Relaxed point defects in Sn4ZrInGaO13 (C2/m)

Each is one defect in a periodic cell, named by the atoms that it adds and removes. Nearby atoms may have rearranged, and its site needn't be the most stable one. Unless it was free, the lattice is the bulk crystal's, which may come from another functional.

O in place of one Zr atom (Ga6In6O79Sn24Zr5, charge -3, atomic moments summing to 0.9 μB), loosely relaxed in r2SCAN:
120
Lattice="0 9.6237 0 -12.798 4.8119 0.1329 3.6899 4.8119 12.2977" pbc="T T T"
Sn -0.022 3.206 0.007
Sn -0.027 6.409 0.001
O -8.831 6.41 0.502
O -8.822 9.618 0.492
O -8.839 12.825 0.507
O -1.949 3.223 0.799
O -1.952 6.394 0.796
O -1.939 9.619 0.833
O -12.138 6.41 1.239
O -12.143 9.621 1.241
O -12.142 12.832 1.233
Ga -8.603 4.807 1.417
Ga -8.571 8.018 1.409
Ga -8.56 11.216 1.407
Sn -3.089 8.014 1.501
Sn -3.083 11.226 1.505
Sn -3.063 4.808 1.559
O -4.395 3.228 1.903
O -4.404 6.383 1.887
O -4.37 9.623 1.923
O -6.867 4.804 2.048
O -6.831 8.024 2.037
O -6.825 11.22 2.036
O -9.805 8.025 2.797
O -9.799 11.204 2.796
O -9.869 14.431 2.802
Sn -5.997 6.41 3.139
Sn -6.003 12.829 3.145
In -11.387 6.421 3.222
In -11.403 9.6 3.235
Sn -5.977 9.621 3.163
In -11.356 12.764 3.189
O -2.378 7.823 3.287
O -2.335 11.401 3.283
O -2.271 4.801 3.384
O 0.036 9.52 3.391
O 0.245 3.183 3.608
O 0.256 6.4 3.605
O -7.765 6.407 4.166
O -7.758 9.629 4.183
O -7.782 12.83 4.174
O -5.372 4.807 4.265
O -5.373 8.005 4.263
O -5.37 11.237 4.264
Zr -1.597 3.067 4.553
Zr -1.584 6.564 4.555
O 0.374 9.93 4.71
Sn -8.946 8.026 4.789
Sn -8.971 11.223 4.802
Sn -8.965 14.437 4.802
O -10.175 6.431 5.067
O -10.204 9.618 5.075
O -10.222 12.835 5.051
O -0.992 4.805 5.75
O -3.42 6.392 5.702
O -3.422 12.848 5.701
O -3.399 9.621 5.773
O -0.976 7.828 5.889
O -1.012 11.392 5.91
Sn -4.51 8.048 6.207
Sn -4.512 11.193 6.21
Sn -4.571 14.434 6.226
O -8.178 8.014 6.661
O -8.191 11.234 6.664
O -8.161 14.431 6.656
O -5.764 6.431 6.768
O -5.815 9.622 6.776
O -5.763 12.811 6.768
O 1.132 6.403 7.388
O 1.129 9.63 7.399
O 1.122 12.842 7.387
Sn -0.165 4.815 7.548
Sn -0.14 8.022 7.612
Sn -0.15 11.229 7.631
Zr -7.574 9.622 7.867
Zr -7.572 12.826 7.873
Zr -7.575 16.043 7.867
O -3.81 8.003 8.218
O -3.81 11.239 8.22
O -3.807 14.434 8.201
O -1.298 6.389 8.381
O -1.299 9.62 8.365
O -1.306 12.86 8.373
O -9.343 9.622 8.823
O -9.348 12.828 8.803
O -9.348 16.042 8.804
O -6.88 8.014 9.045
O -6.878 11.229 9.045
O -6.871 14.435 9.038
In 2.223 6.407 9.229
In 2.233 9.623 9.235
In 2.222 12.838 9.226
Sn -3.097 6.41 9.292
Sn -3.1 9.62 9.271
Sn -3.1 12.833 9.295
O 0.718 4.809 9.646
O 0.716 8.017 9.65
O 0.712 11.229 9.656
O -2.336 8.02 10.44
O -4.816 9.619 10.436
O -2.335 11.223 10.438
O -4.82 12.83 10.442
O -4.817 16.035 10.444
O -2.357 14.433 10.461
Sn -6.06 8.016 10.904
Sn -6.059 11.223 10.904
Sn -6.066 14.433 10.906
Ga -0.558 8.025 11.017
Ga -0.56 11.217 11.025
Ga -0.563 14.436 10.987
O 3.109 9.619 11.141
O 3.082 6.417 11.157
O 3.08 12.828 11.156
O -7.204 9.62 11.52
O -7.205 12.826 11.519
O -7.208 16.038 11.519
O -0.32 6.411 11.909
O -0.31 9.62 11.92
O -0.325 12.835 11.909
Sn 3.664 14.435 12.294

O in place of one Zr atom (Ga6In6O79Sn24Zr5, charge +1, atomic moments summing to 0.8 μB), loosely relaxed in r2SCAN:
120
Lattice="0 9.6237 0 -12.798 4.8119 0.1329 3.6899 4.8119 12.2977" pbc="T T T"
Sn -0.01 3.207 0.029
Sn -0.01 6.407 0.032
O -8.827 6.41 0.511
O -8.778 9.614 0.476
O -8.826 12.819 0.511
O -1.95 3.218 0.832
O -1.954 6.402 0.828
O -1.938 9.62 0.847
O -12.203 6.375 1.307
O -12.164 9.614 1.301
O -12.2 12.859 1.305
Ga -8.586 4.803 1.405
Ga -8.551 8.021 1.402
Ga -8.539 11.207 1.397
Sn -3.098 4.809 1.476
Sn -3.083 8.026 1.505
Sn -3.077 11.216 1.506
O -4.357 3.219 1.941
O -4.369 6.399 1.924
O -4.347 9.621 1.952
O -6.855 4.804 2.061
O -6.815 8.012 2.05
O -6.806 11.223 2.051
O -9.79 8.032 2.802
O -9.775 11.168 2.797
O -9.889 14.419 2.792
Sn -6.008 6.409 3.141
Sn -5.994 9.618 3.144
In -11.253 12.726 3.149
Sn -5.997 12.828 3.148
In -11.282 6.462 3.159
O -2.262 4.809 3.336
O -2.315 7.87 3.303
In -11.399 9.601 3.28
O -2.295 11.35 3.303
O 0.24 6.443 3.629
O 0.25 3.133 3.66
O -5.312 4.815 4.247
O -7.768 6.397 4.196
O 0.33 9.509 4.179
O -7.739 9.606 4.206
O -7.752 12.826 4.194
O -5.313 8.019 4.257
O -5.306 11.213 4.26
Zr -1.638 6.443 4.425
Zr -1.625 3.135 4.454
Sn -8.953 8.011 4.815
Sn -8.934 11.202 4.814
Sn -8.954 14.416 4.83
O -0.765 9.355 4.878
O -10.228 6.389 5.042
O -10.201 12.805 5.044
O -10.205 9.611 5.093
O -0.734 8.173 5.627
O -0.965 4.837 5.701
O -3.354 6.432 5.701
O -3.272 9.608 5.728
O -3.383 12.842 5.678
O -1.085 11.4 5.988
Sn -4.557 4.819 6.203
Sn -4.601 7.993 6.206
Sn -4.585 11.258 6.207
O -5.769 6.401 6.745
O -8.155 8.015 6.667
O -5.739 9.629 6.725
O -8.144 11.223 6.668
O -5.766 12.849 6.749
O -8.187 14.433 6.688
O 1.107 6.462 7.34
O 1.127 9.647 7.394
O 1.132 12.847 7.391
Sn -0.14 4.829 7.511
Sn -0.104 8.055 7.716
Sn -0.101 11.248 7.737
Zr -7.58 9.62 7.887
Zr -7.579 12.826 7.891
Zr -7.586 16.037 7.893
O -1.369 6.465 8.129
O -3.795 8.042 8.133
O -3.785 11.219 8.134
O -3.798 14.443 8.145
O -1.353 9.62 8.226
O -1.355 12.852 8.206
O -9.346 9.641 8.815
O -9.364 12.824 8.804
O -9.364 16.064 8.809
O -6.858 8.021 9.037
O -6.854 11.221 9.038
O -6.886 14.433 9.055
Sn -3.11 6.426 9.228
In 2.226 6.417 9.242
Sn -3.119 12.84 9.24
Sn -3.12 9.627 9.264
In 2.276 9.633 9.267
In 2.234 12.861 9.252
O 0.677 4.842 9.597
O 0.698 8.032 9.672
O 0.695 11.232 9.688
O -2.303 14.452 10.331
O -2.318 8.013 10.353
O -4.807 9.621 10.43
O -2.318 11.24 10.351
O -4.812 12.827 10.406
O -4.81 16.04 10.401
Sn -6.052 8.013 10.911
Sn -6.055 11.224 10.912
Sn -6.051 14.433 10.913
Ga -0.586 8.013 11.041
Ga -0.563 14.446 10.995
Ga -0.594 11.241 11.055
O 3.078 6.426 11.176
O 3.095 9.622 11.184
O 3.08 12.817 11.178
O -7.201 9.618 11.534
O -7.195 12.823 11.55
O -7.196 16.039 11.551
O -0.335 6.412 11.92
O -0.37 9.624 11.916
O -0.34 12.851 11.916
Sn 3.665 14.432 12.284

O in place of one Sn atom (Ga6In6O79Sn23Zr6, charge -2), loosely relaxed in r2SCAN:
120
Lattice="0 9.6237 0 -12.798 4.8119 0.1329 3.6899 4.8119 12.2977" pbc="T T T"
Sn -12.778 8.025 0.135
Sn -12.779 11.223 0.134
O -8.792 6.412 0.488
O -8.774 9.623 0.484
O -8.792 12.834 0.488
O -1.91 3.199 0.866
O -1.911 6.425 0.866
O -1.905 9.624 0.894
O -12.145 6.405 1.252
O -12.145 9.623 1.256
O -12.145 12.842 1.252
Ga -8.549 4.811 1.404
Ga -8.549 8.018 1.398
Ga -8.549 11.228 1.398
Sn -3.071 4.812 1.463
Sn -3.076 8.02 1.486
Sn -3.076 11.227 1.487
O -4.317 3.212 1.992
O -6.805 4.811 2.048
O -4.317 6.411 1.992
O -6.807 8.013 2.046
O -4.321 9.624 1.989
O -6.806 11.233 2.046
O -9.799 8.016 2.784
O -9.799 11.229 2.784
O -9.799 14.434 2.794
In -11.364 6.413 3.199
Sn -5.992 6.413 3.166
In -11.368 9.623 3.22
Sn -5.995 9.623 3.153
In -11.363 12.831 3.199
Sn -5.992 12.832 3.166
O -2.271 4.811 3.303
O -2.267 8.045 3.356
O -2.267 11.201 3.356
O 0.244 3.198 3.607
O 0.244 6.424 3.608
O 0.254 9.622 3.655
O -7.763 6.411 4.185
O -7.756 9.623 4.173
O -7.763 12.835 4.184
O -5.338 4.811 4.28
O -5.343 8.022 4.272
O -5.343 11.224 4.273
Zr -1.566 9.623 4.526
Zr -1.544 3.256 4.574
Zr -1.544 6.367 4.574
Sn -8.958 8.021 4.786
Sn -8.959 11.225 4.786
Sn -8.973 14.434 4.795
O -10.197 9.623 5.044
O -10.214 6.422 5.067
O -10.215 12.824 5.068
O -1.106 4.811 5.623
O -3.404 6.431 5.667
O -3.378 9.623 5.677
O -3.404 12.815 5.667
O -0.957 8.016 5.768
O -0.957 11.23 5.767
Sn -4.568 8.019 6.231
Sn -4.568 11.226 6.231
Sn -4.548 14.435 6.24
O -8.155 8.028 6.641
O -8.155 11.218 6.641
O -8.179 14.435 6.652
O -5.773 6.408 6.76
O -5.757 9.622 6.751
O -5.773 12.838 6.761
O 1.156 3.56 7.327
O 1.156 6.071 7.328
O 1.039 9.623 7.347
O 0.359 4.813 7.603
Sn -0.213 7.964 7.638
Sn -0.215 11.278 7.638
Zr -7.586 9.623 7.885
Zr -7.61 12.825 7.87
Zr -7.61 16.045 7.869
O -3.811 8.021 8.172
O -3.81 11.225 8.173
O -3.779 14.435 8.171
O -1.368 9.622 8.272
O -1.265 6.543 8.507
O -1.267 12.703 8.5
O -9.434 12.791 8.717
O -9.435 16.081 8.714
O -9.298 9.625 8.835
O -6.882 7.999 9.034
O -6.881 11.247 9.034
O -6.93 14.435 9.048
In 2.22 9.624 9.2
Sn -3.067 6.419 9.276
In 2.179 6.356 9.272
Sn -3.121 9.622 9.286
Sn -3.068 12.829 9.276
In 2.179 12.894 9.268
O 0.726 8.027 9.617
O 0.726 11.221 9.614
O 1.057 4.812 10.142
O -4.848 9.623 10.395
O -4.809 12.829 10.396
O -2.343 14.435 10.44
O -4.809 16.041 10.396
O -2.395 8.07 10.487
O -2.393 11.177 10.484
Sn -6.051 8.015 10.899
Sn -6.051 11.231 10.898
Sn -6.022 14.435 10.885
Ga -0.546 14.437 10.941
Ga -0.595 8.005 10.965
Ga -0.593 11.244 10.964
O 3.173 6.452 11.146
O 3.103 9.624 11.141
O 3.173 12.795 11.144
O -7.186 9.623 11.525
O -7.163 12.844 11.54
O -7.163 16.026 11.54
O -0.385 6.435 11.941
O -0.283 9.624 11.875
O -0.385 12.813 11.94
Sn 3.678 4.811 12.265

O in place of one Sn atom (Ga6In6O79Sn23Zr6, charge -4), loosely relaxed in r2SCAN:
120
Lattice="0 9.6237 0 -12.798 4.8119 0.1329 3.6899 4.8119 12.2977" pbc="T T T"
Sn -12.791 8.027 0.143
O -8.815 6.416 0.514
O -8.853 9.631 0.517
O -8.844 12.838 0.502
O -1.885 3.199 0.928
O -1.897 6.423 0.892
O -1.898 9.642 0.908
O -12.132 6.415 1.244
O -12.136 9.64 1.237
O -12.141 12.84 1.237
Ga -8.573 4.807 1.419
Ga -8.572 8.029 1.422
Ga -8.574 11.235 1.413
Sn -3.042 4.814 1.512
Sn -3.048 8.023 1.52
Sn -3.08 11.232 1.536
O -4.307 3.233 1.943
O -4.317 6.409 1.922
O -4.313 9.604 1.932
O -6.822 4.785 2.027
O -6.818 8.02 2.022
O -6.837 11.226 1.991
O -9.825 8.003 2.801
O -9.824 11.234 2.799
O -9.821 14.439 2.802
Sn -6.014 6.393 3.12
In -11.42 6.409 3.236
In -11.37 9.611 3.209
Sn -5.98 9.631 3.198
In -11.377 12.844 3.212
Sn -5.978 12.791 3.201
O -2.207 4.841 3.348
O -2.218 7.995 3.359
O -2.242 11.221 3.377
O 0.219 3.223 3.6
O 0.234 6.414 3.553
O 0.206 9.603 3.618
O -7.811 9.599 4.136
O -5.251 11.21 4.125
O -5.307 4.822 4.207
O -7.774 6.412 4.191
O -5.264 7.957 4.161
O -7.786 12.834 4.185
Zr -1.629 3.204 4.604
Zr -1.518 6.412 4.56
Zr -1.64 9.633 4.621
Sn -8.995 8.01 4.82
Sn -8.97 11.22 4.801
Sn -8.985 14.431 4.814
O -10.248 6.406 5.058
O -10.238 9.627 5.066
O -10.234 12.821 5.065
O -0.799 4.845 5.723
O -3.312 6.358 5.679
O -0.824 7.988 5.733
O -3.245 9.369 5.666
O -3.204 13.065 5.661
O -0.903 11.231 5.764
Sn -4.488 7.955 6.16
Sn -4.54 14.376 6.22
O -6.082 9.216 6.322
O -5.73 6.405 6.727
O -8.331 7.963 6.714
O -8.221 11.205 6.662
O -8.291 14.47 6.693
O -5.906 13.097 6.761
O 1.154 6.433 7.357
O 1.128 9.659 7.352
O -5.572 10.16 7.355
O 1.146 12.837 7.35
Sn -0.098 4.834 7.604
Sn -0.103 8.038 7.607
Sn -0.141 11.252 7.627
Zr -7.475 9.618 7.836
Zr -7.471 12.793 7.819
Zr -7.551 16.013 7.838
O -1.315 6.438 8.231
O -3.809 8.02 8.174
O -1.319 9.629 8.233
O -3.772 14.475 8.223
O -3.749 11.331 8.296
O -1.28 12.882 8.276
O -9.348 12.881 8.771
O -9.29 9.634 8.852
O -9.291 16.056 8.895
O -6.839 7.99 9.031
O -6.886 14.453 9.074
In 2.329 6.441 9.193
In 2.278 9.644 9.208
Sn -3.142 9.692 9.186
O -7.002 11.285 9.164
In 2.293 12.855 9.195
Sn -3.088 6.448 9.269
Sn -3.076 12.861 9.298
O 0.743 4.844 9.619
O 0.716 8.029 9.614
O 0.733 11.244 9.62
O -2.298 8.06 10.365
O -2.266 14.473 10.416
O -4.794 9.631 10.458
O -2.246 11.238 10.46
O -4.786 12.869 10.505
O -4.779 16.053 10.467
Sn -6.04 8.033 10.891
Sn -6.038 11.247 10.911
Sn -6.054 14.448 10.907
Ga -0.548 8.038 10.984
Ga -0.506 11.236 11.017
Ga -0.503 14.453 11.002
O 3.039 6.434 11.187
O 3.031 9.626 11.192
O 3.027 12.846 11.187
O -7.194 9.626 11.531
O -7.2 16.059 11.518
O -7.192 12.848 11.566
O -0.279 6.44 11.912
O -0.229 9.621 11.902
O -0.23 12.851 11.905
Sn -9.104 9.635 12.423
Sn -9.103 16.051 12.42

O in place of one Sn atom (Ga6In6O79Sn23Zr6, charge -1, atomic moments summing to 0.9 μB), loosely relaxed in r2SCAN:
120
Lattice="0 9.6237 0 -12.798 4.8119 0.1329 3.6899 4.8119 12.2977" pbc="T T T"
Sn -12.78 8.029 0.152
Sn -12.781 11.219 0.152
Sn -12.78 14.436 0.169
O -8.801 6.413 0.497
O -8.786 9.622 0.491
O -8.801 12.83 0.497
O -1.908 3.204 0.879
O -1.909 6.421 0.878
O -1.902 9.624 0.897
O -12.13 6.421 1.279
O -12.148 9.623 1.269
O -12.131 12.826 1.279
Ga -8.553 4.809 1.411
Ga -8.55 8.018 1.406
Ga -8.55 11.224 1.407
Sn -3.072 4.812 1.472
Sn -3.074 8.019 1.489
Sn -3.074 11.229 1.489
O -4.321 3.211 1.975
O -4.321 6.413 1.975
O -6.805 8.013 2.05
O -4.319 9.624 1.977
O -6.805 11.231 2.05
O -6.806 4.81 2.051
O -9.794 8.017 2.799
O -9.794 11.228 2.799
O -9.798 14.434 2.81
In -11.356 6.416 3.229
Sn -5.99 6.412 3.165
In -11.362 9.622 3.231
Sn -5.99 9.622 3.154
In -11.356 12.828 3.23
Sn -5.989 12.832 3.165
O -2.276 4.812 3.318
O -2.268 8.039 3.357
O -2.268 11.207 3.357
O 0.248 3.201 3.632
O 0.248 6.419 3.631
O 0.246 9.622 3.647
O -7.756 6.409 4.194
O -7.747 9.623 4.183
O -7.755 12.836 4.194
O -5.328 4.81 4.276
O -5.333 8.021 4.27
O -5.333 11.224 4.27
Zr -1.576 9.623 4.508
Zr -1.553 3.255 4.574
Zr -1.553 6.368 4.573
Sn -8.945 8.02 4.791
Sn -8.945 11.225 4.791
Sn -8.966 14.435 4.804
O -10.207 6.424 5.09
O -10.19 9.623 5.056
O -10.207 12.821 5.091
O -1.086 4.811 5.631
O -3.401 6.431 5.677
O -3.373 9.623 5.683
O -3.401 12.815 5.678
O -0.948 8.02 5.761
O -0.948 11.226 5.761
Sn -4.568 8.021 6.231
Sn -4.568 11.225 6.231
Sn -4.551 14.435 6.237
O -8.154 8.03 6.652
O -8.155 11.217 6.653
O -8.185 14.435 6.667
O -5.775 6.409 6.767
O -5.758 9.623 6.761
O -5.775 12.836 6.766
O 1.211 3.656 7.24
O 1.21 5.982 7.242
O 0.455 4.816 7.405
O 0.998 9.622 7.353
Sn -0.284 8.011 7.65
Sn -0.288 11.229 7.65
Zr -7.582 9.623 7.888
Zr -7.601 12.826 7.869
Zr -7.601 16.045 7.869
O -3.817 8.025 8.179
O -3.816 11.221 8.178
O -3.784 14.435 8.172
O -1.409 9.62 8.291
O -1.272 6.513 8.424
O -1.272 12.732 8.419
O -9.456 12.78 8.706
O -9.457 16.094 8.706
O -9.32 9.625 8.838
O -6.899 8 9.051
O -6.897 11.246 9.05
O -6.945 14.436 9.059
In 2.222 9.625 9.194
Sn -3.064 6.42 9.26
In 2.217 6.374 9.331
Sn -3.157 9.622 9.309
Sn -3.063 12.826 9.259
In 2.214 12.877 9.331
O 0.72 8.002 9.586
O 0.718 11.246 9.584
O 0.965 4.813 9.925
O -4.86 9.623 10.419
O -4.809 12.829 10.395
O -2.328 14.434 10.415
O -4.809 16.041 10.396
O -2.379 8.058 10.469
O -2.379 11.188 10.467
Sn -6.06 8.009 10.913
Sn -6.06 11.236 10.912
Sn -6.024 14.435 10.89
Ga -0.538 14.437 10.93
Ga -0.588 8.006 10.968
Ga -0.589 11.242 10.968
O 3.084 9.624 11.149
O 3.143 6.431 11.2
O 3.142 12.817 11.199
O -7.194 9.623 11.54
O -7.18 12.846 11.538
O -7.18 16.024 11.539
O -0.332 6.427 11.912
O -0.262 9.625 11.861
O -0.331 12.821 11.911

O in place of one Sn atom (Ga6In6O79Sn23Zr6, charge -3, atomic moments summing to 0.8 μB), loosely relaxed in r2SCAN:
120
Lattice="0 9.6237 0 -12.798 4.8119 0.1329 3.6899 4.8119 12.2977" pbc="T T T"
Sn -12.791 4.825 0.141
Sn -12.79 8.03 0.139
O -8.808 6.415 0.503
O -8.841 9.632 0.504
O -8.838 12.843 0.492
O -1.888 3.2 0.911
O -1.896 6.421 0.886
O -1.892 9.638 0.909
O -12.125 6.422 1.242
O -12.126 9.641 1.229
O -12.129 12.838 1.233
Ga -8.559 4.808 1.416
Ga -8.561 8.028 1.41
Ga -8.565 11.239 1.4
Sn -3.038 4.811 1.517
Sn -3.039 8.02 1.521
Sn -3.068 11.231 1.536
O -4.308 6.408 1.943
O -4.303 9.6 1.931
O -4.297 3.228 1.958
O -6.811 4.784 2.035
O -6.81 8.018 2.027
O -6.831 11.223 1.978
O -9.804 8.011 2.797
O -9.803 11.23 2.794
O -9.805 14.442 2.802
Sn -6.009 6.388 3.126
In -11.418 6.409 3.241
In -11.356 9.606 3.202
Sn -5.974 9.635 3.166
In -11.355 12.846 3.207
Sn -5.969 12.777 3.201
O -2.192 4.834 3.343
O -2.216 7.984 3.362
O -2.233 11.214 3.373
O 0.235 3.224 3.598
O 0.264 6.415 3.552
O 0.22 9.596 3.611
O -5.273 11.194 4.145
O -5.316 4.811 4.226
O -7.765 6.414 4.198
O -5.28 7.963 4.183
O -7.771 9.596 4.178
O -7.773 12.838 4.19
Zr -1.482 6.399 4.541
Zr -1.624 3.195 4.601
Zr -1.627 9.627 4.609
Sn -8.989 8.013 4.806
Sn -8.954 11.224 4.788
Sn -8.98 14.434 4.813
O -10.235 6.412 5.063
O -10.219 9.633 5.066
O -10.218 12.82 5.071
O -0.796 4.835 5.721
O -3.287 6.3 5.667
O -0.838 7.982 5.734
O -3.252 9.378 5.654
O -3.205 13.04 5.657
O -0.897 11.22 5.757
Sn -4.416 7.899 6.117
Sn -4.544 14.346 6.222
O -6.05 9.268 6.377
O -5.718 6.43 6.718
O -8.302 8.005 6.708
O -8.189 11.207 6.662
O -8.268 14.491 6.695
O -5.9 13.054 6.788
O -5.523 10.126 7.294
O 1.142 6.432 7.372
O 1.128 9.657 7.355
O 1.138 12.838 7.369
Sn -0.112 4.832 7.603
Sn -0.11 8.039 7.602
Sn -0.144 11.248 7.616
Zr -7.493 12.832 7.842
Zr -7.554 16.043 7.844
Zr -7.651 9.651 7.898
O -1.328 6.438 8.23
O -3.81 8.035 8.159
O -1.318 9.629 8.233
O -3.783 14.465 8.215
O -3.768 11.306 8.314
O -1.293 12.874 8.269
O -9.379 9.638 8.844
O -9.37 12.864 8.781
O -9.303 16.083 8.871
O -6.845 8.06 9.008
O -7.01 11.261 9.141
O -6.894 14.478 9.068
In 2.255 6.467 9.238
Sn -3.112 9.692 9.22
In 2.281 9.65 9.202
In 2.23 12.837 9.24
Sn -3.099 6.447 9.258
Sn -3.085 12.847 9.292
O 0.715 4.843 9.631
O 0.693 8.043 9.623
O 0.722 11.231 9.628
O -2.306 8.055 10.368
O -4.806 9.632 10.439
O -2.285 14.468 10.408
O -4.795 16.063 10.443
O -2.246 11.242 10.471
O -4.803 12.872 10.484
Sn -6.046 8.042 10.888
Sn -6.04 11.248 10.905
Sn -6.056 14.454 10.908
Ga -0.558 8.039 11.003
Ga -0.509 11.236 11.03
Ga -0.531 14.454 11.016
O 3.043 6.429 11.188
O 3.039 9.632 11.182
O 3.036 12.851 11.188
O -7.203 9.633 11.517
O -7.197 12.849 11.545
O -7.204 16.067 11.498
O -0.286 6.438 11.919
O -0.25 9.623 11.92
O -0.236 12.852 11.911
Sn -9.1 16.051 12.421

O in place of one Sn atom (Ga6In6O79Sn23Zr6, charge +1, atomic moments summing to 0.8 μB), loosely relaxed in r2SCAN:
120
Lattice="0 9.6237 0 -12.798 4.8119 0.1329 3.6899 4.8119 12.2977" pbc="T T T"
Sn -12.778 8.036 0.164
Sn -12.777 11.215 0.164
Sn -12.753 14.437 0.239
O -8.811 6.413 0.516
O -8.799 9.621 0.506
O -8.808 12.827 0.514
O -1.908 3.21 0.909
O -1.908 6.418 0.906
O -1.899 9.625 0.923
O -12.135 6.447 1.328
O -12.159 9.625 1.287
O -12.135 12.802 1.331
Ga -8.569 4.807 1.428
Ga -8.552 8.018 1.416
Ga -8.551 11.222 1.416
Sn -3.083 4.815 1.47
Sn -3.086 8.023 1.468
Sn -3.087 11.226 1.466
O -4.323 3.21 1.968
O -4.324 6.418 1.969
O -4.32 9.625 1.973
O -6.815 4.811 2.057
O -6.808 8.018 2.066
O -6.808 11.228 2.067
O -9.796 8.02 2.822
O -9.795 11.225 2.821
O -9.807 14.434 2.839
Sn -6.001 6.412 3.163
In -11.325 9.623 3.212
Sn -5.989 9.623 3.164
Sn -6 12.836 3.164
O -2.29 4.818 3.347
In -11.348 6.428 3.271
In -11.349 12.819 3.273
O -2.273 8.038 3.357
O -2.277 11.21 3.353
O 0.236 3.245 3.705
O 0.239 6.378 3.713
O 0.239 9.624 3.651
O -7.751 6.407 4.217
O -7.742 9.622 4.209
O -7.75 12.84 4.217
O -5.314 4.813 4.269
O -5.31 8.015 4.269
O -5.31 11.233 4.269
Zr -1.62 3.193 4.495
Zr -1.616 6.435 4.506
Zr -1.565 9.628 4.521
Sn -8.932 8.014 4.81
Sn -8.93 11.229 4.807
Sn -8.965 14.435 4.825
O -10.209 6.43 5.117
O -10.194 9.622 5.071
O -10.207 12.813 5.118
O -0.974 4.808 5.672
O -3.367 6.405 5.695
O -0.953 8.016 5.739
O -3.367 9.627 5.685
O -0.959 11.243 5.735
O -3.369 12.848 5.692
Sn -4.571 8.025 6.227
Sn -4.57 11.229 6.229
Sn -4.585 14.438 6.234
O -8.161 8.031 6.677
O -8.161 11.215 6.675
O -8.188 14.437 6.691
O -5.776 6.421 6.757
O -5.763 9.626 6.757
O -5.779 12.831 6.756
O 1.298 3.603 7.12
O 1.343 5.793 7.098
O 0.633 4.736 7.305
O 0.964 9.637 7.351
Sn -0.324 11.235 7.643
Sn -0.354 8.072 7.657
Zr -7.569 9.624 7.892
Zr -7.597 12.825 7.882
Zr -7.593 16.046 7.884
O -3.823 8.031 8.167
O -3.84 11.228 8.174
O -3.803 14.441 8.158
O -1.287 6.477 8.27
O -1.464 9.653 8.266
O -1.308 12.785 8.285
O -9.472 12.773 8.714
O -9.457 16.093 8.728
O -9.361 9.627 8.825
O -6.904 8.011 9.065
O -6.907 11.24 9.065
O -6.937 14.434 9.06
Sn -3.059 6.42 9.225
In 2.215 9.626 9.184
Sn -3.069 12.836 9.233
Sn -3.195 9.633 9.311
In 2.243 6.392 9.398
In 2.254 12.856 9.396
O 0.69 7.98 9.553
O 0.693 11.279 9.557
O 0.907 4.811 9.784
O -2.347 8.046 10.406
O -4.863 9.625 10.444
O -2.358 11.213 10.42
O -4.802 12.828 10.4
O -2.31 14.444 10.368
O -4.798 16.047 10.394
Sn -6.059 8.005 10.93
Sn -6.064 11.242 10.932
Sn -6.013 14.438 10.895
Ga -0.538 14.436 10.903
Ga -0.587 8.011 10.978
Ga -0.59 11.245 10.97
O 3.056 9.625 11.157
O 3.122 6.415 11.257
O 3.125 12.836 11.258
O -7.19 12.853 11.537
O -7.189 16.02 11.537
O -7.198 9.623 11.565
O -0.26 9.629 11.847
O -0.301 6.416 11.877
O -0.304 12.836 11.879
